Relaxed structures from a DFT study of Sb on Te's site at the perfect screw dislocation in CdTe (F-43m)

They can include metastable forms and reference structures, such as a clean host or a free molecule. Learned potentials proposed many of the starting structures, and made any amorphous part.

The defect in the dipole's cell (Cd288SbTe287, net moment 1 μB), relaxed in r2SCAN:
576
Lattice="24.4714 -22.6404 2.3182 23.7863 22.6404 -2.3204 0 0 18.5481" pbc="T T T"
Cd 33.03 11.841 -0.908
Cd 30.347 8.057 -0.798
Cd 16.929 11.749 -0.843
Te 16.922 14.585 -0.791
Te 27.675 7.1 -0.661
Cd 22.296 7.982 -0.654
Te 22.299 10.821 -0.662
Te 30.351 10.895 -0.728
Cd 24.969 11.786 -0.626
Te 24.957 14.622 -0.476
Cd 19.591 15.521 -0.534
Cd 27.627 15.587 -0.525
Te 19.534 18.346 -0.213
Te 27.566 18.418 -0.242
Cd 22.194 19.321 -0.156
Te 2.271 -0.475 0.224
Cd 45.15 0.428 0.332
Cd 4.929 0.504 0.277
Cd 14.46 -3.308 0.486
Te 42.49 -0.552 0.468
Te 10.299 -0.443 0.504
Te 4.895 3.331 0.544
Te 36.095 -4.166 0.682
Cd 7.56 4.286 0.746
Cd 39.759 4.202 0.793
Te 7.563 7.12 0.8
Cd 36.061 -7.024 0.911
Cd 37.047 0.453 0.96
Te 37.071 3.282 1.044
Te 39.735 7.043 0.976
Cd 10.248 8.024 1.076
Cd 12.916 11.809 1.138
Cd 34.377 8.03 1.237
Te 12.944 3.246 1.289
Te 15.604 7.025 1.34
Cd 11.916 -6.967 1.403
Cd 12.921 0.41 1.399
Te 34.368 10.872 1.386
Cd 15.627 4.184 1.531
Cd 31.701 4.271 1.547
Te 31.697 7.109 1.503
Cd 18.28 7.964 1.546
Te 18.278 10.802 1.486
Te 9.244 -7.957 1.607
Cd 28.995 11.823 1.605
Te 11.934 -4.131 1.724
Te 20.99 3.255 1.733
Te 23.65 7.06 1.671
Cd 26.321 8.025 1.659
Te 26.322 10.863 1.687
Cd 20.95 11.75 1.656
Te 34.43 -0.452 1.795
Te 29.034 3.323 1.755
Cd 23.658 4.224 1.798
Te 20.938 14.585 1.782
Te 28.985 14.661 1.777
Cd 38.633 -3.294 1.869
Te 18.358 -0.562 1.858
Cd 23.605 15.551 1.855
Cd 6.445 -3.242 1.975
Cd 21.02 0.422 1.985
Cd 29.073 0.494 2.016
Te 26.413 -0.476 2.078
Te 23.545 18.379 2.145
Cd 26.208 19.353 2.106
Te 23.91 -4.259 2.488
Cd 18.535 -3.347 2.523
Cd 26.577 -3.288 2.512
Te 6.278 -0.45 2.578
Te 46.518 -0.509 2.62
Cd 0.922 0.467 2.566
Te 31.953 -4.195 2.687
Cd 24.003 -18.414 2.832
Cd 23.96 -7.087 2.779
Te 15.879 -4.297 2.809
Cd 34.589 -3.174 2.832
Cd 41.087 0.373 2.833
Cd 8.925 0.529 2.826
Te 21.334 -19.38 2.901
Te 26.671 -11.777 2.945
Te 21.293 -8.053 2.853
Te 29.34 -7.98 2.856
Te 23.996 -15.578 2.961
Cd 26.667 -14.614 2.97
Cd 21.301 -10.887 2.978
Cd 29.344 -10.817 3.026
Cd 32.019 -7.035 3.001
Cd 18.629 -14.67 3.088
Te 18.627 -11.833 3.146
Cd 15.924 -7.118 3.105
Te 38.444 -0.646 3.127
Te 41.09 3.22 3.08
Te 8.917 3.352 3.075
Te 34.712 -11.775 3.245
Te 37.388 -7.99 3.287
Cd 38.396 8.011 3.32
Cd 35.719 4.238 3.395
Te 11.589 7.055 3.42
Cd 13.255 -10.815 3.502
Te 35.717 7.077 3.537
Te 14.254 10.833 3.484
Cd 11.591 4.213 3.572
Cd 14.266 7.993 3.637
Te 13.254 -7.974 3.677
Cd 33.031 11.84 3.727
Cd 40.055 -7.125 3.85
Te 14.312 -0.658 3.847
Cd 30.349 8.053 3.833
Cd 16.933 11.736 3.798
Te 16.96 3.209 3.877
Te 33.048 3.356 3.867
Te 19.625 7.019 3.878
Te 30.352 10.892 3.906
Te 16.929 14.571 3.861
Cd 7.877 -7.031 3.952
Cd 19.629 4.179 4.033
Te 27.676 7.097 3.972
Cd 22.296 7.982 3.984
Te 22.297 10.821 3.978
Cd 24.968 11.785 4.013
Cd 16.958 0.36 4.13
Cd 33.054 0.532 4.103
Te 25.016 3.294 4.125
Cd 27.684 4.26 4.071
Cd 19.594 15.518 4.108
Cd 27.623 15.586 4.115
Te 40.012 -4.304 4.179
Cd 10.457 -3.185 4.175
Te 24.952 14.622 4.166
Te 7.809 -4.192 4.258
Te 22.393 -0.51 4.332
Cd 42.663 -3.344 4.445
Te 30.41 -0.451 4.36
Cd 25.056 0.463 4.377
Te 19.538 18.343 4.431
Te 27.559 18.416 4.406
Cd 22.196 19.32 4.484
Cd 22.553 -3.32 4.789
Te 19.892 -4.295 4.856
Te 27.916 -4.224 4.867
Te 2.276 -0.474 4.864
Cd 4.933 0.505 4.915
Cd 30.577 -3.242 4.963
Cd 45.147 0.425 4.966
Te 25.355 -19.343 5.139
Te 25.308 -8.019 5.109
Cd 14.462 -3.308 5.122
Te 42.487 -0.558 5.101
Te 10.297 -0.444 5.142
Cd 19.975 -18.456 5.238
Cd 28.021 -18.374 5.186
Cd 19.945 -7.119 5.168
Cd 27.978 -7.055 5.155
Te 36.07 -4.136 5.241
Te 4.897 3.332 5.183
Te 28.017 -15.539 5.291
Cd 22.643 -14.657 5.285
Te 22.647 -11.819 5.294
Cd 25.317 -10.855 5.257
Te 33.376 -7.964 5.347
Te 19.971 -15.616 5.392
Cd 30.69 -14.582 5.425
Te 30.696 -11.745 5.359
Te 17.277 -8.061 5.415
Cd 39.755 4.194 5.425
Cd 7.562 4.286 5.383
Te 7.563 7.12 5.438
Cd 17.279 -10.895 5.476
Cd 33.377 -10.807 5.54
Cd 36.045 -6.975 5.554
Cd 37.047 0.417 5.569
Te 39.734 7.035 5.613
Te 37.074 3.254 5.669
Cd 10.248 8.024 5.714
Te 14.597 -11.789 5.794
Cd 12.911 11.815 5.772
Te 12.943 3.244 5.925
Cd 34.375 8.039 5.88
Cd 11.917 -6.968 6.039
Cd 12.92 0.408 6.035
Te 15.604 7.022 5.98
Te 34.368 10.88 6.025
Te 31.693 7.126 6.145
Te 18.277 10.798 6.13
Te 9.245 -7.958 6.242
Cd 15.626 4.181 6.169
Cd 31.69 4.292 6.195
Cd 18.281 7.959 6.185
Cd 28.998 11.819 6.24
Te 23.653 7.057 6.306
Cd 26.324 8.021 6.294
Te 26.325 10.859 6.322
Cd 20.948 11.749 6.297
Te 11.935 -4.132 6.359
Te 34.424 -0.449 6.422
Te 20.992 3.254 6.37
Te 29.028 3.333 6.398
Cd 23.662 4.22 6.434
Te 20.93 14.585 6.43
Te 28.988 14.657 6.411
Cd 38.584 -3.3 6.494
Te 18.36 -0.562 6.495
Cd 23.597 15.55 6.496
Cd 6.439 -3.244 6.617
Cd 21.022 0.42 6.623
Te 26.407 -0.474 6.72
Cd 29.064 0.505 6.663
Te 23.52 18.377 6.8
Cd 26.187 19.348 6.752
Te 23.9 -4.261 7.131
Cd 18.538 -3.347 7.161
Cd 26.563 -3.286 7.166
Te 6.277 -0.452 7.218
Cd 0.919 0.467 7.203
Te 31.941 -4.195 7.318
Te 46.516 -0.509 7.255
Cd 23.957 -7.089 7.417
Te 15.881 -4.295 7.446
Cd 34.583 -3.186 7.42
Te 21.333 -19.383 7.538
Cd 24.001 -18.415 7.469
Te 21.291 -8.055 7.491
Te 29.334 -7.981 7.493
Cd 41.082 0.367 7.463
Cd 8.924 0.526 7.465
Te 23.995 -15.58 7.598
Cd 26.665 -14.615 7.607
Te 26.668 -11.778 7.582
Cd 21.299 -10.89 7.615
Cd 32.012 -7.034 7.638
Cd 18.626 -14.674 7.725
Cd 29.341 -10.817 7.663
Cd 15.925 -7.117 7.743
Te 41.089 3.215 7.713
Te 8.916 3.35 7.713
Te 18.626 -11.837 7.783
Te 38.438 -0.649 7.757
Te 34.71 -11.776 7.883
Te 37.379 -7.985 7.912
Cd 35.724 4.226 8.019
Cd 38.395 8.008 7.955
Cd 13.256 -10.812 8.141
Te 11.588 7.051 8.056
Te 14.246 10.835 8.12
Cd 11.591 4.21 8.209
Te 35.719 7.068 8.17
Te 13.255 -7.972 8.315
Cd 14.263 7.995 8.273
Cd 16.925 11.736 8.437
Cd 33.031 11.843 8.368
Cd 40.042 -7.124 8.486
Te 14.311 -0.658 8.484
Te 16.96 3.208 8.515
Te 33.049 3.361 8.502
Te 19.626 7.017 8.517
Cd 30.347 8.058 8.479
Te 30.352 10.897 8.546
Te 16.908 14.571 8.502
Cd 7.879 -7.033 8.588
Te 27.675 7.101 8.613
Cd 22.298 7.978 8.62
Te 22.301 10.817 8.614
Cd 24.971 11.782 8.648
Cd 33.054 0.538 8.731
Cd 19.63 4.177 8.67
Cd 27.681 4.265 8.716
Cd 27.628 15.583 8.749
Te 39.999 -4.302 8.797
Cd 10.46 -3.185 8.81
Cd 16.958 0.36 8.767
Te 25.015 3.295 8.766
Te 24.958 14.618 8.798
Cd 19.573 15.517 8.751
Te 7.813 -4.193 8.894
Te 22.393 -0.51 8.972
Te 30.413 -0.452 8.996
Cd 25.056 0.465 9.022
Te 27.565 18.414 9.036
Cd 42.649 -3.347 9.078
Te 19.472 18.34 9.096
Cd 22.143 19.311 9.137
Cd 22.552 -3.32 9.435
Te 19.891 -4.295 9.496
Te 27.929 -4.22 9.508
Te 2.268 -0.478 9.503
Cd 30.598 -3.244 9.614
Cd 45.142 0.425 9.6
Cd 4.926 0.501 9.554
Te 25.309 -8.018 9.747
Te 42.482 -0.558 9.734
Te 25.353 -19.344 9.776
Cd 28.019 -18.375 9.823
Cd 19.945 -7.12 9.807
Cd 27.978 -7.05 9.793
Te 36.048 -4.137 9.839
Cd 14.463 -3.307 9.759
Te 10.298 -0.444 9.779
Te 4.892 3.328 9.82
Cd 19.972 -18.458 9.874
Te 28.015 -15.54 9.928
Cd 22.642 -14.657 9.923
Te 22.647 -11.819 9.932
Cd 25.318 -10.854 9.895
Te 19.97 -15.618 10.029
Te 30.693 -11.746 9.995
Te 33.372 -7.963 9.981
Cd 7.557 4.281 10.021
Cd 30.688 -14.583 10.063
Cd 17.28 -10.896 10.113
Te 17.277 -8.062 10.053
Cd 39.758 4.196 10.057
Te 7.559 7.114 10.075
Cd 33.373 -10.803 10.176
Cd 36.045 -6.972 10.187
Cd 37.038 0.426 10.2
Te 39.735 7.036 10.248
Te 37.076 3.261 10.302
Cd 10.244 8.014 10.35
Te 14.597 -11.792 10.43
Cd 12.899 11.809 10.411
Cd 34.377 8.033 10.513
Te 12.943 3.244 10.563
Te 15.603 7.024 10.616
Cd 11.917 -6.966 10.677
Cd 12.921 0.409 10.673
Te 34.369 10.875 10.661
Cd 15.626 4.183 10.805
Cd 31.698 4.285 10.838
Te 31.696 7.121 10.785
Cd 18.28 7.961 10.821
Te 18.277 10.799 10.765
Te 9.245 -7.956 10.88
Te 23.652 7.059 10.945
Cd 26.322 8.024 10.934
Cd 20.949 11.746 10.929
Cd 28.997 11.822 10.88
Te 11.936 -4.131 10.997
Te 34.426 -0.464 11.036
Te 20.991 3.255 11.008
Te 29.032 3.332 11.037
Te 26.324 10.861 10.961
Te 28.989 14.659 11.05
Cd 38.555 -3.311 11.101
Te 18.358 -0.562 11.133
Cd 23.659 4.222 11.073
Te 20.936 14.582 11.058
Cd 23.603 15.546 11.128
Cd 6.443 -3.244 11.25
Cd 21.02 0.421 11.26
Cd 29.075 0.504 11.302
Te 26.416 -0.474 11.361
Te 23.533 18.374 11.417
Cd 26.198 19.35 11.378
Te 23.911 -4.258 11.772
Cd 18.535 -3.347 11.799
Cd 26.579 -3.287 11.809
Cd 0.908 0.459 11.842
Te 32.002 -4.182 11.946
Te 6.277 -0.453 11.854
Te 46.5 -0.515 11.894
Cd 24 -18.416 12.105
Te 21.294 -8.054 12.129
Te 29.34 -7.976 12.127
Cd 23.961 -7.086 12.056
Te 15.879 -4.296 12.084
Cd 34.683 -3.179 12.115
Cd 41.079 0.376 12.092
Cd 8.924 0.527 12.102
Te 21.331 -19.383 12.174
Te 23.995 -15.58 12.235
Cd 26.665 -14.613 12.244
Te 26.671 -11.776 12.219
Cd 21.301 -10.888 12.253
Cd 29.344 -10.813 12.299
Cd 32.017 -7.019 12.275
Te 41.088 3.221 12.35
Cd 18.628 -14.673 12.362
Te 18.628 -11.836 12.421
Cd 15.925 -7.118 12.38
Te 38.439 -0.651 12.379
Te 8.916 3.35 12.35
Te 34.702 -11.787 12.515
Te 37.34 -7.995 12.561
Cd 38.396 8.009 12.591
Cd 35.728 4.228 12.654
Te 11.588 7.054 12.695
Cd 13.256 -10.814 12.777
Cd 11.591 4.212 12.847
Te 35.72 7.068 12.806
Te 14.249 10.837 12.755
Cd 14.264 7.998 12.91
Te 13.255 -7.973 12.952
Cd 33.032 11.841 13.003
Cd 40.001 -7.142 13.123
Te 14.311 -0.658 13.121
Te 33.059 3.345 13.142
Cd 30.348 8.057 13.116
Cd 16.927 11.746 13.07
Te 16.914 14.581 13.129
Cd 7.88 -7.031 13.226
Te 16.959 3.209 13.152
Te 19.625 7.019 13.154
Te 30.352 10.895 13.184
Cd 33.076 0.516 13.343
Cd 19.628 4.179 13.307
Te 27.675 7.101 13.251
Cd 22.296 7.981 13.257
Te 22.299 10.819 13.25
Cd 24.97 11.783 13.286
Cd 10.46 -3.184 13.447
Cd 16.957 0.361 13.404
Te 25.015 3.297 13.402
Cd 27.681 4.266 13.351
Te 24.958 14.62 13.435
Cd 19.582 15.516 13.378
Cd 27.628 15.586 13.386
Te 39.852 -4.324 13.475
Te 7.813 -4.192 13.53
Te 22.393 -0.509 13.608
Te 30.43 -0.452 13.635
Cd 42.539 -3.358 13.737
Cd 25.055 0.467 13.655
Te 19.505 18.344 13.684
Te 27.565 18.417 13.67
Cd 22.17 19.317 13.747
Te 19.891 -4.294 14.132
Te 27.961 -4.216 14.149
Cd 22.551 -3.319 14.069
Te 2.269 -0.477 14.137
Cd 30.639 -3.249 14.226
Cd 45.124 0.41 14.24
Cd 4.927 0.503 14.189
Te 25.348 -19.35 14.413
Te 25.316 -8.014 14.384
Cd 19.945 -7.119 14.443
Cd 27.987 -7.048 14.429
Cd 14.461 -3.308 14.396
Te 42.454 -0.562 14.376
Te 10.298 -0.444 14.416
Cd 19.974 -18.457 14.512
Cd 28.014 -18.379 14.46
Cd 25.321 -10.851 14.532
Sb 36.104 -4.068 14.471
Te 4.894 3.33 14.456
Te 28.012 -15.543 14.564
Cd 22.643 -14.656 14.56
Te 22.65 -11.817 14.569
Te 30.691 -11.749 14.632
Te 33.376 -7.978 14.608
Te 19.971 -15.617 14.667
Cd 30.684 -14.586 14.7
Cd 17.279 -10.896 14.749
Te 17.277 -8.061 14.69
Cd 39.753 4.193 14.696
Cd 7.56 4.286 14.657
Te 7.564 7.12 14.711
Cd 33.374 -10.814 14.812
Cd 36.005 -6.851 14.808
Cd 37.065 0.407 14.822
Te 37.074 3.248 14.935
Te 39.733 7.035 14.885
Cd 10.249 8.026 14.988
Cd 12.914 11.832 15.044
Te 14.597 -11.791 15.067
Te 12.943 3.245 15.2
Cd 34.378 8.032 15.15
Cd 11.917 -6.967 15.314
Cd 12.921 0.409 15.31
Te 15.604 7.025 15.252
Te 34.369 10.874 15.299
Cd 15.626 4.184 15.442
Te 31.697 7.115 15.421
Te 18.277 10.803 15.399
Te 9.245 -7.958 15.517
Cd 31.698 4.28 15.468
Cd 18.28 7.965 15.457
Cd 28.996 11.823 15.516
Te 11.935 -4.131 15.634
Te 20.99 3.256 15.644
Te 23.651 7.06 15.582
Cd 26.321 8.024 15.571
Te 26.324 10.862 15.598
Cd 20.949 11.75 15.566
Te 34.45 -0.501 15.679
Te 29.031 3.331 15.673
Cd 23.658 4.224 15.709
Te 20.937 14.586 15.691
Te 28.988 14.66 15.687
Te 18.358 -0.562 15.769
Cd 23.604 15.551 15.763
Cd 6.444 -3.243 15.886
Cd 38.449 -3.221 15.889
Cd 21.019 0.422 15.896
Cd 29.073 0.503 15.931
Te 26.415 -0.473 15.993
Te 23.534 18.38 16.046
Cd 26.199 19.352 16.013
Te 23.912 -4.258 16.403
Cd 18.535 -3.347 16.435
Cd 26.578 -3.286 16.432
Te 6.278 -0.451 16.49
Te 46.505 -0.513 16.527
Cd 0.911 0.463 16.475
Te 32.06 -4.189 16.577
Cd 23.994 -18.421 16.742
Cd 23.962 -7.086 16.69
Te 15.878 -4.296 16.721
Cd 8.925 0.529 16.738
Te 21.325 -19.393 16.812
Te 21.295 -8.053 16.764
Te 29.348 -7.974 16.766
Cd 34.73 -3.181 16.843
Cd 41.102 0.397 16.752
Te 23.994 -15.584 16.872
Cd 26.664 -14.614 16.88
Te 26.673 -11.776 16.856
Cd 21.301 -10.888 16.889
Cd 29.346 -10.812 16.935
Cd 32.031 -7.035 16.898
Cd 18.626 -14.673 16.998
Cd 15.924 -7.118 17.017
Te 41.094 3.24 16.992
Te 8.917 3.352 16.986
Te 18.627 -11.835 17.057
Te 38.44 -0.557 17.076
Te 34.715 -11.775 17.156
Te 37.37 -7.974 17.157
Cd 38.394 8.006 17.228
Cd 35.73 4.218 17.288
Te 11.59 7.056 17.331
Cd 13.256 -10.814 17.414
Te 35.719 7.061 17.442
Te 14.252 10.841 17.389
Cd 11.592 4.214 17.484
Cd 14.265 8 17.546
Te 13.254 -7.974 17.589
Cd 40.021 -7.107 17.754
Te 14.311 -0.658 17.758
Te 16.959 3.209 17.788
Te 33.062 3.326 17.766
Te 19.625 7.02 17.789
Cd 7.879 -7.031 17.862
Cd 19.629 4.18 17.944
Cd 16.957 0.361 18.041
Cd 33.075 0.498 17.996
Te 25.014 3.297 18.038
Cd 27.68 4.265 17.988
Te 40.001 -4.277 18.071
Cd 10.46 -3.184 18.084
Te 7.813 -4.192 18.167
Te 22.392 -0.509 18.243
Te 30.425 -0.466 18.261
Cd 25.054 0.467 18.289
Cd 42.66 -3.336 18.35
Cd 22.551 -3.319 18.701
Te 19.891 -4.295 18.767
Te 27.953 -4.223 18.769
Cd 30.629 -3.261 18.845
Te 25.35 -19.347 19.049
Te 25.314 -8.016 19.02
Cd 19.98 -18.447 19.149
Cd 28.016 -18.376 19.095
Cd 19.945 -7.119 19.079
Cd 27.985 -7.054 19.065
Te 28.015 -15.541 19.201
Cd 22.647 -14.653 19.196
Te 22.65 -11.815 19.205
Cd 25.322 -10.852 19.168
Te 19.974 -15.61 19.303
Cd 30.688 -14.584 19.335
Te 30.694 -11.746 19.269
Te 17.277 -8.062 19.326
Te 33.376 -7.966 19.256
Cd 17.278 -10.897 19.386
Cd 33.376 -10.809 19.449
Te 14.596 -11.793 19.704
